Relaxed surfaces of IrBi3O6 (Ia-3)

Miller indices refer to the conventional cell with roughly a = 10.6 Å. A slab's termination, or an adsorbate's site, needn't be the most stable one. Unless it was free, the lattice is the bulk crystal's, which may come from another functional.

A (110) slab (24 Bi, 8 Ir and 48 O atoms), relaxed in r2SCAN with the first 34 atoms held:
80
Lattice="9.3618 0 0 -3.1206 8.8264 0 0 0 28.4216" pbc="T T F"
Bi 8.04 1.441 11.344
Bi 1.799 5.854 11.344
O 0.966 7.979 11.256
O 4.08 5.777 11.432
O 0.966 1.052 11.61
O 2.161 3.364 11.614
Bi 4.442 3.479 11.637
Bi 7.563 4.582 12.963
O 6.767 6.72 13.074
O 4.087 8.622 13.078
O 3.647 1.999 13.26
Ir 1.56 2.207 13.255
O -0.526 2.414 13.251
Ir 4.681 6.62 13.255
O 5.275 4.617 13.433
O 2.595 6.52 13.437
Bi 1.799 8.658 13.548
Bi 8.04 0.934 14.874
O 0.959 1.049 14.897
O 2.155 3.362 14.901
O 5.282 7.463 15.078
Bi 4.442 2.972 15.166
Bi -1.799 7.385 15.166
O -0.966 5.261 15.254
O 5.572 0.945 15.432
O 0.669 7.874 15.436
Bi 1.322 5.685 15.459
Bi 1.322 2.375 16.785
O 8.403 2.413 16.896
O 5.715 4.306 16.9
Ir 4.681 0 17.077
O 3.79 1.898 17.073
Ir -1.56 4.413 17.077
O 2.451 6.929 17.081
O 5.265 0.965 7.556
Bi 4.611 3.251 7.737
Bi 1.711 5.637 7.693
Bi -1.612 7.354 7.665
Bi 7.463 1.385 7.789
O 4.344 5.476 7.991
O 6.679 3.462 8.127
O -0.433 5.431 8.092
O 5.93 8.424 8.194
O -0.496 8.49 9.068
O 2.12 4.297 9.155
O 2.206 7.066 9.15
Ir 4.686 0.158 9.329
O 6.96 6.293 9.425
Bi 4.721 6.965 9.436
O 4.078 2.159 9.539
O -0.611 2.606 9.507
Ir -1.527 4.452 9.55
O 6.661 0.508 9.576
Bi 1.667 2.24 9.728
O 6.893 3.447 11.13
Bi -1.238 7.664 11.088
O -0.628 5.419 11.15
Bi 4.742 6.236 17.015
O -2.215 6.411 17.203
O 0.468 4.611 17.291
O 3.12 4.457 17.718
Bi 7.748 0.848 18.43
O 0.696 0.336 18.632
O 0.547 7.91 18.611
Bi 4.636 3.17 18.709
O 5.497 0.936 18.752
O 7.266 3.597 18.883
Bi 1.739 5.67 18.876
O 5.098 7.134 19.033
Bi -1.989 7.105 19.439
Ir 1.203 1.65 20.033
O 3.163 1.973 19.964
O 0.845 3.579 20.091
Bi 4.068 0.109 20.435
O 8.478 1.547 20.361
Bi -1.17 3.625 20.726
Ir 4.201 6.397 20.714
O -1.227 8.739 20.77
O 5.992 6.361 21.087
O 2.765 6.399 21.643

A (111) slab (48 Bi, 16 Ir and 96 O atoms), relaxed in r2SCAN with the first 68 atoms held:
160
Lattice="15.2878 0 0 7.6439 13.2396 0 0 0 25.8906" pbc="T T F"
O 7.462 2 10.784
O 9.824 5.462 10.784
O 13.111 5.465 10.791
O 5.645 5.777 10.784
O 19.287 8.622 10.791
O 13.465 12.392 10.791
Bi 11.758 0.169 11.146
Bi 1.911 2.972 11.146
Bi 9.555 2.972 11.146
Bi 5.441 3.479 11.146
Bi 7.936 6.789 11.146
Bi 9.262 10.099 11.146
Ir 0 0 11.385
Ir 7.644 0 11.385
Ir 3.822 6.62 11.385
Ir 11.466 6.62 11.385
Bi 13.669 3.141 11.624
Bi 14.995 6.451 11.624
Bi 17.491 9.761 11.624
Bi 13.377 10.267 11.624
Bi 21.021 10.267 11.624
Bi 11.173 13.071 11.624
O 9.467 0.848 11.979
O 3.644 4.617 11.979
O 17.287 7.463 11.986
O 9.82 7.775 11.979
O 13.107 7.777 11.986
O 15.469 11.239 11.986
O 1.646 0.945 12.276
O 13.646 0.953 12.276
O 7.64 11.342 12.276
O 15.465 4.306 12.419
O 11.284 10.933 12.419
O 19.114 11.24 12.419
O 7.466 0.107 13.471
O 11.462 6.412 13.471
O 4.004 6.72 13.471
O 5.998 3.468 13.615
O 9.285 3.461 13.615
O 7.648 6.311 13.615
O 13.465 3.566 13.911
O 15.106 6.413 13.904
O 17.468 9.876 13.904
O 20.755 9.878 13.911
O 13.289 10.19 13.904
O 11.643 13.036 13.911
Bi 9.262 1.272 14.267
Bi 4.114 4.582 14.267
Bi 9.555 7.385 14.267
Bi 17.199 7.385 14.267
Bi 13.084 7.892 14.267
Bi 15.58 11.202 14.267
Ir 7.644 4.413 14.506
Ir 15.288 4.413 14.506
Ir 11.466 11.033 14.506
Ir 19.11 11.033 14.506
Bi 2.203 0.934 14.744
Bi 5.733 1.441 14.744
Bi 13.377 1.441 14.744
Bi 11.173 4.244 14.744
Bi 6.025 7.554 14.744
Bi 7.351 10.864 14.744
O 15.469 2.413 15.107
O 17.111 5.261 15.1
O 11.288 9.03 15.1
O 9.643 11.876 15.107
O 17.464 12.188 15.1
O 20.751 12.19 15.107
O 13.74 7.855 7.451
O 16.903 7.972 7.451
O 15.22 10.652 7.451
O 2.384 0.842 8.036
O 13.366 1.644 8.036
O 7.181 10.754 8.036
O 5.431 0.869 8.153
Bi 15.55 2.352 8.232
O 11.82 4.269 8.153
Bi 16.983 6.001 8.158
O 5.681 8.102 8.153
Bi 11.993 8.771 8.158
Bi 16.887 11.707 8.158
Bi 9.549 11.837 8.232
Bi 20.764 12.291 8.232
Ir 15.288 8.826 8.372
Bi 7.256 1.932 8.536
Bi 9.986 5.318 8.536
Bi 5.689 5.99 8.536
Ir 3.811 2.009 8.583
Ir 11.642 2.296 8.583
Bi 13.541 5.605 8.573
Ir 7.478 8.934 8.583
Bi 18.951 8.924 8.573
Bi 13.372 11.95 8.573
O 9.619 3.141 8.934
O 5.555 3.338 8.934
O 7.758 6.76 8.934
O 11.364 0.334 8.993
O 2.252 3.231 8.993
O 9.317 9.674 8.993
O 15.102 4.194 9.228
O 19.393 10.982 9.228
O 11.369 11.304 9.228
O 18.796 6.489 9.33
O 11.509 6.956 9.33
O 15.453 6.96 9.293
O 13.589 9.617 9.293
O 16.822 9.903 9.293
O 15.558 13.034 9.33
O 15.335 1.774 10.359
O 9.156 12.312 10.359
O 21.372 12.393 10.359
O 3.921 2.03 10.546
O 11.569 2.381 10.546
O 7.442 8.829 10.546
O 11.363 2.032 15.345
O 3.723 2.383 15.345
O 7.846 8.824 15.345
O 7.597 2.639 15.532
O 6.131 5.341 15.532
O 9.204 5.259 15.532
O 15.018 4.619 16.561
O 13.754 7.75 16.597
O 16.987 8.036 16.597
O 15.123 10.693 16.597
O 19.066 10.696 16.561
O 11.779 11.164 16.561
O 7.83 0.22 16.662
O 3.919 6.349 16.662
O 11.183 6.671 16.662
O 5.392 1.182 16.897
O 11.568 4.079 16.897
O 5.971 7.979 16.897
O 2.089 1.075 16.957
O 13.312 1.272 16.957
O 7.53 10.893 16.957
Ir 11.289 2.117 17.308
Ir 3.833 2.404 17.308
Bi 17.204 5.703 17.317
Ir 7.81 8.718 17.308
Bi 11.625 8.729 17.317
Bi 17.035 12.047 17.317
Bi 15.676 2.481 17.355
Bi 9.598 11.663 17.355
Bi 20.589 12.335 17.355
Ir 15.288 8.826 17.519
O 11.112 0.144 17.738
Bi 7.382 2.062 17.659
O 2.213 3.544 17.738
Bi 9.812 5.362 17.659
Bi 5.738 5.816 17.659
Bi 13.689 5.945 17.732
Bi 18.582 8.882 17.732
O 9.607 9.551 17.738
Bi 13.592 11.652 17.732
O 9.565 2.769 17.855
O 5.26 3.571 17.855
O 8.107 6.899 17.855
O 15.355 7.001 18.44
O 13.673 9.681 18.44
O 16.835 9.798 18.44

A (110) slab (24 Bi, 8 Ir and 48 O atoms), relaxed in r2SCAN with the first 33 atoms held:
80
Lattice="9.3618 0 0 -3.1206 8.8264 0 0 0 29.9252" pbc="T T F"
Bi 4.442 0.169 12.583
O 3.647 2.307 12.693
O 0.966 4.209 12.698
Ir 1.56 2.207 12.875
O 6.767 6.412 12.879
Ir 4.681 6.62 12.875
O 2.595 6.827 12.871
O 2.155 0.204 13.053
O -0.526 2.107 13.057
Bi -1.322 4.244 13.167
Bi 1.799 5.348 14.494
O 4.08 5.462 14.516
O 5.275 7.775 14.521
O 2.161 3.049 14.698
Bi 4.442 2.972 14.786
Bi -1.799 7.385 14.786
O 5.275 0.848 14.874
Bi 7.563 1.272 15.078
O 6.911 3.461 15.056
O -0.669 5.358 15.051
Bi 4.442 6.789 16.405
O 2.161 6.826 16.515
O -0.526 8.719 16.52
Ir 4.681 0 16.697
O -0.669 2.515 16.701
Ir -1.56 4.413 16.697
O 6.911 6.311 16.693
O 6.767 0.107 16.874
O 4.08 2 16.879
Bi 1.799 2.038 16.989
O 6.911 3.468 18.343
O -0.669 5.366 18.338
Bi -1.322 7.554 18.316
Bi -0.696 6.784 7.736
O -1.067 4.7 7.757
O -1.339 8.732 8.714
Bi 0.904 2.247 9.007
O 5.651 4.187 8.992
O 8.05 2.069 9.252
O 0.727 7.097 9.3
Ir 7.609 4.1 9.454
Bi 5.07 6.302 9.477
O 3.101 2.18 9.571
O -2.125 6.092 9.592
Ir 3.536 0.269 9.664
O 0.176 4.082 10.033
O 5.24 0.89 10.5
Bi 4.721 3.132 10.702
O 0.765 1.452 11.044
Bi 1.443 5.64 10.977
Bi 7.836 1.196 11.234
O 6.884 3.338 11.244
O 5.216 7.698 11.209
Bi -1.609 7.837 11.236
O 4.344 5.352 11.291
O 0.018 6.613 12.171
Bi 7.847 1.323 18.522
Bi 1.839 5.545 18.493
O 0.662 0.784 18.564
O 4.071 5.293 18.564
O 1.113 8.015 18.577
O 2.156 3.142 18.976
Bi 4.504 3.092 18.96
Bi 7.748 4.43 20.1
O 6.524 6.362 20.216
O 4.03 8.258 20.17
O 3.414 1.473 20.448
Ir 1.428 1.792 20.366
Ir 4.482 6.266 20.423
O -0.62 2.197 20.491
O 2.436 6.204 20.462
Bi 1.738 8.382 20.63
O 4.926 4.3 20.874
O 5.865 1.552 21.121
O 0.691 0.317 21.586
Bi 7.821 0.719 21.909
O 1.959 2.873 21.917
Bi -2.22 7.164 22.144
Bi 4.018 2.768 22.189
O 5.039 7.112 22.223

A (211) slab (36 Bi, 12 Ir and 72 O atoms), relaxed in r2SCAN with the first 44 atoms held:
120
Lattice="9.3618 0 0 0 15.2878 0 0 0 27.6079" pbc="T T F"
Bi 1.322 5.441 11.551
O 4.08 9.467 11.643
Bi 1.799 1.911 11.72
Bi 1.799 9.555 11.72
O 6.911 11.47 12.177
Bi 4.92 3.53 12.317
O 7.2 3.64 12.28
O 6.767 15.284 12.279
O 2.595 7.462 12.386
Ir 4.681 0 12.486
Ir 4.681 7.644 12.486
O 6.767 7.826 12.586
O 2.595 0.004 12.693
O 2.161 11.648 12.692
Bi 4.442 11.758 12.655
O 2.451 3.818 12.795
Bi 7.563 5.733 13.252
O 5.282 5.821 13.329
Bi 7.563 13.377 13.252
Bi 8.04 9.847 13.42
O 5.282 1.641 13.643
O 5.275 13.642 13.641
O 0.669 2.176 13.747
O 0.669 5.463 13.74
Bi 7.563 1.619 13.758
O 0.966 9.643 13.845
Bi 1.799 7.351 14.524
O 4.087 7.821 14.489
O 8.836 11.643 14.585
Ir 1.56 3.822 14.693
Ir 1.56 11.466 14.693
O 3.647 11.288 14.8
Bi 1.322 0.292 14.861
O 8.396 15.11 14.896
O 2.155 13.289 15.54
O 2.451 2.181 15.645
O 2.451 5.468 15.638
Bi 4.92 6.025 15.627
O 7.2 6.002 15.742
O 7.207 9.29 15.744
Bi 4.442 13.084 15.965
O 7.2 1.823 16.056
Bi 4.92 1.911 16.134
Bi 4.92 9.555 16.134
Bi 8.146 1.952 7.607
Bi 8.89 9.423 7.622
O 0.916 2.047 7.989
Bi 1.727 12.02 8.019
O 3.938 12.173 8.165
O 8.854 15.209 8.223
O 8.308 4.058 8.326
Bi 1.21 4.179 8.36
O 3.884 8.463 8.414
O 3.257 0.486 8.554
O 8.96 11.288 8.642
Ir 1.405 0.268 8.843
Ir 1.882 8.44 8.787
Bi 4.301 6.274 8.918
O 9.266 7.906 8.998
Bi 4.667 2.412 9.132
O 2.192 6.471 9.053
Bi 4.642 13.859 9.161
O 6.928 9.758 9.286
O 2.268 10.423 9.262
O 1.933 13.632 9.422
O 3.141 3.865 9.469
Bi 4.669 10.168 9.488
O 6.64 12.76 9.491
O 7.299 2.03 9.573
Bi 7.633 14.801 10.038
O 5.715 4.045 10.209
Ir 7.766 3.875 10.29
Ir 7.782 11.331 10.317
O 0.463 3.698 10.369
Bi 7.487 7.82 10.401
O 0.357 0.158 10.601
O 5.126 7.161 10.586
O 8.598 13.045 11.137
O 4.235 1.633 11.167
O 8.43 5.737 11.171
O 8.669 9.608 11.284
O 4.029 13.662 11.281
Bi 1.516 13.628 11.591
O 0.724 3.827 16.503
O 0.5 7.849 16.655
O 1.183 11.084 16.651
O 5.378 3.902 16.789
O 5.746 11.548 16.794
Ir 7.912 0.091 16.891
O 0.481 0.624 16.887
Bi 7.827 4.074 16.937
Ir 7.797 7.694 16.918
Bi 8.04 11.168 16.886
O 5.81 15.025 17.004
O 5.787 7.649 17.273
O 8.618 13.648 17.569
Bi 1.602 5.742 17.726
Bi 1.534 13.017 17.769
Bi 1.596 2.405 17.926
O 3.072 7.406 17.973
O 3.845 12.63 18.049
O 8.327 9.248 18.095
Bi 1.128 9.329 18.11
O 8.235 6.112 18.154
O 4.189 9.851 18.196
O 4.545 1.985 18.284
O 2.915 4.186 18.402
Ir 4.882 4.028 18.696
O 7.542 0.27 18.931
Ir 5.246 11.394 18.876
O 6.818 3.668 18.97
O 0.085 3.856 19.001
O 0.154 11.695 18.986
Bi 5.451 0.01 19.054
Bi 4.742 7.789 19.159
O 6.259 13.065 19.362
O 5.245 5.657 19.604
Bi 8.286 13.437 19.701
Bi 8.01 5.046 19.963
O 5.546 10.589 20.387

A (321) slab (48 Bi, 16 Ir and 96 O atoms), relaxed in r2SCAN with the first 60 atoms held:
160
Lattice="9.3618 0 0 -3.1206 23.3525 0 0 0 26.0165" pbc="T T F"
O 0.669 2.626 10.938
O 5.275 20.221 11.008
O 2.161 8.897 11.078
Bi 4.442 9.012 11.062
Bi -1.799 20.689 11.062
Bi 1.799 14.531 11.173
O -0.966 18.31 11.296
O 6.767 12.545 11.359
Bi 8.04 6.991 11.453
Ir 1.56 0.834 11.564
Ir 4.681 12.51 11.564
Bi 1.322 18.029 11.674
O 0.966 6.71 11.831
O 2.595 12.475 11.768
Bi 7.563 10.489 11.954
O 7.2 16.124 12.049
Bi 1.799 4.332 12.065
O 4.087 4.8 12.119
Bi 4.92 16.008 12.065
O -0.669 22.395 12.189
O 5.275 10.676 12.387
O 4.08 21.966 12.525
O 2.451 16.201 12.588
Bi 1.799 22.038 12.617
O 2.451 2.271 12.803
Bi 4.92 2.821 12.898
O -0.526 8.535 12.936
O 2.595 19.857 12.876
O 7.2 2.777 13.006
Ir 1.56 8.34 13.008
O 5.282 13.903 13.01
Ir 4.681 20.016 13.008
O 3.647 8.146 13.08
Bi -1.799 13.859 13.119
O -2.595 20.176 13.141
O 0.669 14.409 13.214
O 0.669 0.48 13.428
Bi -1.799 17.995 13.399
O 5.282 18.067 13.491
O 7.207 6.004 13.63
O 0.669 17.638 13.828
O -0.966 11.88 13.897
O 5.282 0.556 13.967
Bi 7.563 0.672 13.952
Bi 1.322 12.348 13.952
Bi 4.92 6.191 14.062
O 0.526 4.205 14.248
O 2.155 9.97 14.185
Bi -1.322 22.003 14.342
Ir 7.802 4.17 14.453
Ir 1.56 15.846 14.453
Bi 4.442 9.689 14.563
O 5.715 4.135 14.657
O 0.966 21.722 14.72
Bi 1.322 2.149 14.844
O 0.959 7.784 14.938
Bi 8.04 7.668 14.954
Bi 1.799 19.344 14.954
O 4.087 19.812 15.008
O 2.451 14.054 15.078
O 9.174 0.674 6.667
Bi 4.179 7.322 7.572
O 6.209 7.799 7.811
Ir 8.537 1.754 7.858
Bi 4.224 11.399 8.02
O 5.01 5.192 8.076
Bi 7.179 5.818 8.062
O 1.112 22.867 8.074
O 6.501 10.736 8.218
O 5.522 13.126 8.323
Bi 0.954 17.523 8.374
Bi -1.104 22.864 8.365
O -1.117 17.688 8.526
O 3.315 8.987 8.592
O 2.439 12.545 8.576
O 8.663 3.703 8.688
Bi 5.062 15.129 8.747
O 1.805 19.528 8.743
Bi 1.462 3.004 8.825
Ir 7.25 9.178 8.93
O 3.703 21.225 9.047
Bi 4.944 1.478 9.053
Bi 7.637 12.681 9.229
Ir 1.696 21.345 9.181
O -0.964 7.364 9.255
O 7.092 15.091 9.323
O -0.318 21.191 9.312
O 7.251 1.766 9.363
Bi 4.444 18.941 9.367
O 3.907 6.762 9.715
Bi 1.725 7.335 9.724
O 2.592 1.189 9.773
O -1.007 10.551 9.908
O 2.452 4.671 9.971
Ir 4.534 4.927 10.045
O 3.016 17.565 10.042
O 6.523 5.352 10.095
Bi 1.576 11.388 10.096
O 5.706 17.107 10.144
O 4.177 11.114 10.156
O 0.406 16.444 10.218
Ir -1.639 16.785 10.197
O -2.41 22.766 10.271
O 2.22 23.151 10.314
Bi 4.549 22.623 10.399
O 5.32 3.02 10.649
O 4.298 14.359 10.617
Bi 7.686 3.447 10.731
O 0.153 12.946 10.722
O 6.844 8.657 10.811
O 5.64 7.986 15.219
O 8.206 2.339 15.417
Bi 4.769 13.347 15.408
O 7.251 13.567 15.392
O 2.759 0.357 15.641
Bi 1.735 5.614 15.562
O 7.101 16.729 15.633
Bi 4.731 16.95 15.575
O 2.419 17.266 15.734
Ir 4.747 0.007 15.814
O 2.932 3.583 15.861
O 8.457 5.508 15.87
O 5.884 11.327 15.895
Ir -1.472 11.643 15.913
O 3.674 22.993 15.891
O 0.607 11.755 15.978
O 4.197 6.076 16.142
O -2.252 20.275 16.085
Bi 1.371 9.638 16.234
O 0.501 15.494 16.199
O -0.893 9.752 16.299
O 5.434 1.742 16.428
O 0.109 18.799 16.411
O -3.023 23.33 16.503
Ir -1.789 18.436 16.575
O 5.324 15.003 16.698
Bi 5.114 20.519 16.697
Bi 4.796 3.789 16.815
O 4.076 9.224 16.781
O 3.548 12.351 16.98
Bi -1.812 15.054 17.036
O 5.48 18.371 16.999
Ir 5.296 7.512 17.115
Bi 7.791 1.105 17.208
Bi 1.753 13.716 17.276
Ir 1.599 3.122 17.618
O 1.569 5.057 17.617
O -0.437 7.546 17.614
O 1.075 22.901 17.567
Bi 1.154 17.119 17.652
Bi 2.124 0.264 17.772
O 6.228 5.98 17.844
O -1.154 17.04 17.837
Bi 5.092 10.904 17.899
O 7.406 11.444 17.877
Bi 8.321 5.616 17.995
O 2.48 15.427 18.13
O 6.186 8.85 18.319
Bi -1.189 9.448 18.475
O 0.307 2.322 18.557

A (321) slab (48 Bi, 16 Ir and 96 O atoms), relaxed in r2SCAN with the first 60 atoms held:
160
Lattice="9.3618 0 0 -3.1206 23.3525 0 0 0 26.0165" pbc="T T F"
O 0.669 2.626 10.938
O 5.275 20.221 11.008
O 2.161 8.897 11.078
Bi 4.442 9.012 11.062
Bi -1.799 20.689 11.062
Bi 1.799 14.531 11.173
O -0.966 18.31 11.296
O 6.767 12.545 11.359
Bi 8.04 6.991 11.453
Ir 1.56 0.834 11.564
Ir 4.681 12.51 11.564
Bi 1.322 18.029 11.674
O 0.966 6.71 11.831
O 2.595 12.475 11.768
Bi 7.563 10.489 11.954
O 7.2 16.124 12.049
Bi 1.799 4.332 12.065
O 4.087 4.8 12.119
Bi 4.92 16.008 12.065
O -0.669 22.395 12.189
O 5.275 10.676 12.387
O 4.08 21.966 12.525
O 2.451 16.201 12.588
Bi 1.799 22.038 12.617
O 2.451 2.271 12.803
Bi 4.92 2.821 12.898
O -0.526 8.535 12.936
O 2.595 19.857 12.876
O 7.2 2.777 13.006
Ir 1.56 8.34 13.008
O 5.282 13.903 13.01
Ir 4.681 20.016 13.008
O 3.647 8.146 13.08
Bi -1.799 13.859 13.119
O -2.595 20.176 13.141
O 0.669 14.409 13.214
O 0.669 0.48 13.428
Bi -1.799 17.995 13.399
O 5.282 18.067 13.491
O 7.207 6.004 13.63
O 0.669 17.638 13.828
O -0.966 11.88 13.897
O 5.282 0.556 13.967
Bi 7.563 0.672 13.952
Bi 1.322 12.348 13.952
Bi 4.92 6.191 14.062
O 0.526 4.205 14.248
O 2.155 9.97 14.185
Bi -1.322 22.003 14.342
Ir 7.802 4.17 14.453
Ir 1.56 15.846 14.453
Bi 4.442 9.689 14.563
O 5.715 4.135 14.657
O 0.966 21.722 14.72
Bi 1.322 2.149 14.844
O 0.959 7.784 14.938
Bi 8.04 7.668 14.954
Bi 1.799 19.344 14.954
O 4.087 19.812 15.008
O 2.451 14.054 15.078
O 9.179 0.666 6.664
Bi 4.21 7.364 7.587
Ir 8.565 1.772 7.849
O 6.254 7.795 7.797
Bi 4.224 11.358 8.014
O 5.016 5.214 8.083
Bi 7.193 5.799 8.057
O 1.115 22.868 8.075
O 6.534 10.717 8.197
O 5.544 13.111 8.358
Bi 0.955 17.529 8.377
Bi -1.104 22.86 8.366
O -1.114 17.687 8.523
O 3.478 9.081 8.596
O 2.419 12.487 8.553
O 8.668 3.745 8.699
Bi 5.074 15.113 8.747
Bi 1.449 3.008 8.821
O 1.817 19.532 8.758
Ir 7.287 9.172 8.918
Bi 4.93 1.483 9.044
O 3.711 21.238 9.047
Bi 7.638 12.683 9.22
Ir 1.703 21.352 9.189
O 7.241 1.776 9.327
O -0.93 7.34 9.265
O 7.103 15.087 9.323
O -0.312 21.193 9.32
Bi 4.443 18.944 9.37
O 3.935 6.8 9.728
O 2.59 1.187 9.772
Bi 1.719 7.268 9.766
O -0.996 10.551 9.913
O 2.429 4.759 9.972
Ir 4.534 4.95 10.048
O 6.527 5.348 10.099
Bi 1.568 11.375 10.106
O 5.71 17.101 10.141
O 3.022 17.566 10.055
O 4.191 11.124 10.162
O 0.408 16.444 10.219
Ir -1.637 16.783 10.196
O -2.413 22.767 10.273
O 2.222 23.166 10.314
Bi 4.548 22.636 10.401
O 5.305 3.026 10.644
O 4.296 14.354 10.619
Bi 7.675 3.435 10.716
O 0.158 12.948 10.733
O 6.851 8.654 10.79
O 5.641 7.988 15.216
O 8.203 2.338 15.418
Bi 4.768 13.349 15.404
O 7.251 13.567 15.393
O 2.758 0.364 15.638
Bi 1.734 5.605 15.582
O 7.1 16.736 15.643
Bi 4.73 16.961 15.579
O 2.417 17.261 15.735
Ir 4.747 0.009 15.813
O 2.925 3.57 15.921
O 8.455 5.508 15.873
O 5.885 11.327 15.894
Ir -1.472 11.644 15.912
O 3.663 22.987 15.89
O 0.606 11.754 15.978
O 4.191 6.082 16.137
O -2.251 20.277 16.095
Bi 1.37 9.636 16.233
O 0.5 15.494 16.197
O -0.895 9.753 16.298
O 0.097 18.8 16.407
O 5.439 1.739 16.471
O -3.037 23.314 16.491
Ir -1.797 18.439 16.589
O 5.319 15.006 16.692
Bi 5.112 20.531 16.695
Bi 4.83 3.793 16.795
O 4.073 9.23 16.78
O 3.548 12.355 16.981
Bi -1.817 15.056 17.038
O 5.477 18.379 17.009
Ir 5.293 7.519 17.113
Bi 7.778 1.095 17.206
Bi 1.75 13.717 17.276
Ir 1.548 3.107 17.644
O 1.542 5.044 17.631
O -0.434 7.549 17.613
O 1.061 22.91 17.577
Bi 1.15 17.121 17.652
Bi 2.124 0.252 17.763
O 6.226 5.986 17.84
O -1.152 17.037 17.844
Bi 5.09 10.909 17.897
O 7.407 11.447 17.876
Bi 8.319 5.621 18.001
O 2.47 15.429 18.138
O 6.183 8.853 18.318
Bi -1.191 9.45 18.475
O 0.256 2.349 18.604
